Relaxed surfaces of Cd2Nb2O7 (Fd-3m)

Miller indices refer to the conventional cell with roughly a = 10.4 Å. A slab's termination, or an adsorbate's site, needn't be the most stable one. Unless it was free, the lattice is the bulk crystal's, which may come from another functional.

A (210) slab (20 Cd, 20 Nb and 70 O atoms), relaxed in r2SCAN with the first 45 atoms held:
110
Lattice="10.3888 0 0 -5.1944 11.615 0 0 0 27.8737" pbc="T T F"
O 6.493 5.754 11.719
Nb 2.597 3.485 12.036
Cd 7.792 3.485 12.036
O 3.896 4.963 11.982
Cd 0 9.292 12.036
Nb 5.194 9.292 12.036
O 1.299 2.006 12.09
O 9.09 1.215 12.353
O -1.888 7.55 12.617
O 1.299 7.55 12.617
O 4.485 7.55 12.617
O 3.896 2.269 12.88
O 6.493 1.479 13.144
Cd 2.597 0 13.198
Nb 7.792 0 13.198
Cd 0 5.808 13.198
Nb 5.194 5.808 13.198
O 3.896 10.136 13.251
O -3.896 9.346 13.515
O -1.299 4.065 13.778
O 1.888 4.065 13.778
O 5.904 4.065 13.778
O 1.299 10.4 14.042
O -1.299 9.609 14.305
Cd 0 2.323 14.359
Nb 5.194 2.323 14.359
O 6.493 6.652 14.413
Nb -2.597 8.131 14.359
Cd 2.597 8.131 14.359
O 3.896 5.861 14.676
O 1.299 0.581 14.94
O 4.485 0.581 14.94
O 8.501 0.581 14.94
O -1.299 6.915 15.203
Nb 2.597 4.646 15.521
Cd 7.792 4.646 15.521
O 1.299 6.125 15.467
Nb 0 10.454 15.521
Cd 5.194 10.454 15.521
O 3.896 3.167 15.574
O 6.493 2.377 15.838
O -3.306 8.711 16.101
O 0.709 8.711 16.101
O 3.896 8.711 16.101
O 1.299 3.431 16.365
O -0.426 8.782 7.275
O 2.864 10.589 7.94
Cd 5.033 11.033 7.954
O -3.937 9.531 8.212
O 0.19 5.936 8.489
Cd 5.436 7.763 8.688
Nb -0.021 7.898 8.683
O 7.39 6.441 9.092
O 1.208 0.69 9.293
O 4.118 6.31 9.375
O 1.506 8.644 9.51
Nb 2.655 10.34 9.737
O -0.36 2.913 9.795
Cd -2.708 10.362 9.82
O 9.005 0.267 9.935
Cd 5.055 4.48 9.912
Nb -0.008 4.701 9.909
O -1.22 8.304 10.087
O 3.227 3.003 10.377
O 3.978 9.206 10.429
O 6.33 2.925 10.556
Nb 0.146 1.141 10.731
Nb -2.685 6.92 10.797
O 6.507 8.416 10.886
O -1.319 5.336 11.019
Cd 2.784 6.953 10.973
Cd 5.102 1.257 11.062
O 1.356 4.949 11.102
O 1.668 10.975 11.315
O -1.348 11.066 11.42
O -4.489 11.015 11.527
Cd 2.717 1.143 16.597
O 9.083 2.574 16.714
Nb 0.03 7.044 16.741
Cd 5.202 6.961 16.703
O 1.341 11.215 16.697
Nb 7.918 1.047 16.773
O -1.445 10.41 16.938
O 6.382 5.1 17.126
O -0.846 5.219 17.199
O 3.419 5.314 17.278
Cd 5.273 3.299 17.598
O 3.895 11.426 17.606
Nb 0.049 3.638 17.834
Nb -2.694 9.111 17.839
Cd 2.785 9.441 17.783
O -1.167 7.973 17.986
O 3.756 2.006 18.233
O 1.118 6.801 18.24
O 0.63 1.74 18.335
O 7.067 1.707 18.499
O 6.754 7.636 18.547
Cd 7.79 5.716 18.67
O -3.722 10.482 18.8
Nb 2.795 6.008 18.921
O 1.283 4.338 19.013
O 3.485 7.709 18.979
O -1.491 3.77 19.359
Nb 0.618 0.416 19.587
Nb 8.07 2.17 20.019
Cd 2.907 2.892 19.959
O 3.554 4.97 20.221
O 9.309 0.709 20.439
O 1.79 1.129 20.718
O 6.966 2.572 21.271

A (211) slab (20 Cd, 20 Nb and 70 O atoms), relaxed in r2SCAN with the first 44 atoms held:
110
Lattice="7.346 0 0 0 17.9939 0 0 0 26.2027" pbc="T T F"
O 1.836 3.408 11.293
O 1.836 16.904 11.293
O 4.09 4.908 11.631
O 6.929 4.908 11.631
O 4.09 9.406 11.631
O 6.929 9.406 11.631
Nb 0 2.999 11.872
Nb 3.673 2.999 11.872
Cd 0 11.996 11.872
Cd 3.673 11.996 11.872
O 0.417 1.09 12.112
O 3.256 1.09 12.112
O 0.417 14.585 12.112
O 3.256 14.585 12.112
O 5.509 2.59 12.451
O 5.509 7.088 12.451
Nb 1.836 0 12.932
Cd 5.509 0 12.932
O 1.836 6.748 12.932
Cd 1.836 8.997 12.932
Nb 5.509 8.997 12.932
O 1.836 11.246 12.932
O 5.509 10.906 13.413
O 5.509 15.404 13.413
O 0.417 3.408 13.752
O 3.256 3.408 13.752
O 0.417 16.904 13.752
O 3.256 16.904 13.752
Cd 0 5.998 13.992
Cd 3.673 5.998 13.992
Nb 0 14.995 13.992
Nb 3.673 14.995 13.992
O 4.09 8.588 14.233
O 6.929 8.588 14.233
O 4.09 13.086 14.233
O 6.929 13.086 14.233
O 1.836 1.09 14.571
O 1.836 14.585 14.571
O 5.509 0.75 15.053
Nb 1.836 2.999 15.053
Cd 5.509 2.999 15.053
O 5.509 5.248 15.053
Cd 1.836 11.996 15.053
Nb 5.509 11.996 15.053
O 4.006 3.598 7.503
O 7.013 3.598 7.503
Cd 0.022 5.749 7.891
Cd 3.65 5.749 7.891
O 0.019 7.954 7.913
O 3.654 7.954 7.913
O 5.509 1.073 8.301
O 0.303 12.015 8.332
O 3.37 12.015 8.332
Nb 5.509 2.911 8.407
Cd 1.836 2.97 8.667
Cd 5.509 12.022 8.834
Nb 1.836 12.923 8.835
O 1.836 5.176 8.908
O 1.836 0.875 9.035
O 5.509 5.262 9.095
O 5.509 9.681 9.24
O 0.582 14.642 9.409
O 3.091 14.642 9.409
Nb 3.72 8.803 9.506
Nb 7.299 8.803 9.506
Cd 3.771 0.28 9.729
Cd 7.248 0.28 9.729
O 1.836 9.303 9.728
O 4.187 2.731 10.073
O 6.832 2.731 10.073
O 3.92 7.148 10.322
O 7.099 7.148 10.322
O 1.836 12.661 10.653
Nb 1.836 15.064 10.766
O 5.509 17.222 10.792
Cd 1.836 5.84 10.944
Nb 5.509 5.931 10.861
O 5.509 12.779 10.922
Cd 5.509 14.993 10.89
O 1.836 5.161 15.483
O 1.836 9.413 15.624
O 4.095 15.512 15.932
O 6.924 15.512 15.932
Nb 3.721 8.998 16.016
Nb 7.298 8.998 16.016
O 4.15 10.806 15.977
O 6.869 10.806 15.977
Cd 0.014 17.922 16.133
Cd 3.659 17.922 16.133
O 0.357 2.904 16.356
O 3.316 2.904 16.356
O 5.509 8.401 16.675
O 5.509 12.973 16.737
O 1.836 17.1 16.831
O 1.836 12.967 16.888
O 0.575 7.482 17.009
O 3.098 7.482 17.009
Nb 5.509 14.819 17.01
Cd 1.836 14.995 16.991
Nb 1.836 5.938 17.202
Cd 5.509 5.958 17.21
O 0.306 5.104 17.959
O 3.367 5.104 17.959
O 3.953 1.146 18.174
O 7.066 1.146 18.174
Nb 0.036 2.862 18.251
Nb 3.637 2.862 18.251
O 5.509 3.443 18.587
O 5.509 15.418 18.625
O 1.836 2.947 19.008
